Relaxed structures: Im-3m Nb(110) on Pnma CaZrO3(001)

6 cells of Nb(110) on 1 of CaZrO3(001), with [1-1-1] along [100]; the film is strained by +1.1% and −0.9% in the plane and −0.1% along its normal. The learned potential PET-MAD placed the film on the substrate, for up to three pairs of terminations. DFT then relaxed up to 6 Å on each side of the interface, with the rest of the substrate held and the rest of the film rigid, and the same atoms of each slab alone.

The interface (Ca14Nb30O42Zr14), relaxed in r2SCAN+rVV10:
100
Lattice="5.7655 0 0 0 7.9986 0 0 0 43.2" pbc="T T F"
O 2.029 0.068 6.888
O 2.03 3.935 6.89
O 5.543 6.001 7.079
Ca 3.173 6.002 7.397
Ca 3.115 2.001 7.61
O 5.495 2.001 7.677
Zr 0.277 4.067 7.716
Zr 0.278 7.933 7.715
O 4.092 4.366 8.818
O 4.093 7.634 8.819
O 1.03 4.343 9.521
O 1.03 7.654 9.52
O 2.599 2 9.843
Zr 2.924 0.001 10.45
Ca 5.446 5.999 10.433
Zr 2.924 3.998 10.45
Ca 0.325 2 10.607
O 3.122 5.999 11.063
O 4.588 0.486 11.605
O 4.587 3.514 11.605
O 1.732 0.454 12.169
O 1.732 3.545 12.169
O 0.239 5.999 12.669
Ca 3.185 2 13.191
Zr 0 0 13.266
Zr 0 3.999 13.266
Ca 2.581 5.999 13.341
O 5.527 2 13.863
O 4.034 4.454 14.362
O 4.034 7.544 14.362
O 1.151 4.454 14.956
O 1.151 7.544 14.956
O 2.644 2 15.455
Ca 5.464 5.999 15.977
Zr 2.883 0 16.052
Ca 0.302 2 16.127
Zr 2.883 3.999 16.052
O 3.122 5.999 16.649
O 4.615 0.454 17.148
O 4.615 3.545 17.148
O 1.732 0.454 17.741
O 1.732 3.545 17.741
O 0.239 5.999 18.241
Zr 0 0 18.838
Ca 3.185 2 18.763
Zr 0 3.999 18.838
Ca 2.581 5.999 18.913
O 5.527 2 19.435
O 4.034 4.454 19.934
O 4.034 7.544 19.934
O 1.15 4.473 20.502
O 1.144 7.533 20.524
O 2.63 1.999 21.007
Ca 5.46 5.978 21.502
Zr 2.87 0.019 21.6
Zr 2.863 3.996 21.626
Ca 0.254 2.031 21.74
O 3.14 6.01 22.157
O 4.527 0.517 22.83
O 4.521 3.492 22.795
O 1.599 3.53 23.233
O 1.665 0.457 23.292
O 0.252 6.01 23.739
Ca 3.13 2.035 24.186
Ca 2.668 6.074 24.359
Zr 0.011 7.913 24.437
Zr 5.732 4.088 24.515
O 3.909 4.55 25.39
O 5.216 2.133 25.467
O 4.002 7.588 25.617
Nb 3.61 3.121 27.043
Nb 2.51 0.333 27.076
Nb 5.405 0.511 27.132
Nb 0.825 2.997 27.148
Nb 4.465 5.852 27.066
Nb 1.403 5.681 27.27
Nb 1.627 1.744 29.425
Nb 4.491 1.738 29.417
Nb 2.584 4.401 29.43
Nb 5.454 4.391 29.428
Nb 0.633 7.072 29.449
Nb 3.53 7.078 29.426
Nb 2.563 0.396 31.709
Nb 5.446 0.396 31.709
Nb 0.642 3.062 31.709
Nb 3.524 3.062 31.709
Nb 1.603 5.729 31.709
Nb 4.485 5.729 31.709
Nb 1.604 1.731 34.049
Nb 4.487 1.731 34.049
Nb 2.565 4.397 34.049
Nb 5.447 4.397 34.049
Nb 0.643 7.063 34.049
Nb 3.526 7.063 34.049
Nb 2.565 0.397 36.272
Nb 5.448 0.397 36.272
Nb 0.643 3.063 36.272
Nb 3.526 3.063 36.272
Nb 1.604 5.73 36.272
Nb 4.487 5.73 36.272

The strained slab of Im-3m Nb(110) alone (Nb30), relaxed in r2SCAN+rVV10:
30
Lattice="5.7655 0 0 0 7.9986 0 0 0 22.4" pbc="T T F"
Nb 2.56 0.439 6.667
Nb 5.443 0.439 6.667
Nb 0.638 3.106 6.667
Nb 3.521 3.106 6.667
Nb 1.599 5.772 6.667
Nb 4.482 5.772 6.667
Nb 1.599 1.772 8.891
Nb 4.482 1.772 8.891
Nb 2.56 4.438 8.891
Nb 5.443 4.438 8.891
Nb 0.638 7.104 8.891
Nb 3.521 7.104 8.891
Nb 2.56 0.439 11.198
Nb 5.443 0.439 11.198
Nb 0.638 3.105 11.198
Nb 3.521 3.105 11.198
Nb 1.599 5.771 11.198
Nb 4.482 5.771 11.198
Nb 1.601 1.774 13.538
Nb 4.483 1.774 13.538
Nb 2.562 4.44 13.538
Nb 5.444 4.44 13.538
Nb 0.64 7.106 13.538
Nb 3.522 7.106 13.538
Nb 2.562 0.44 15.761
Nb 5.445 0.44 15.761
Nb 0.64 3.106 15.761
Nb 3.523 3.106 15.761
Nb 1.601 5.772 15.761
Nb 4.484 5.772 15.761
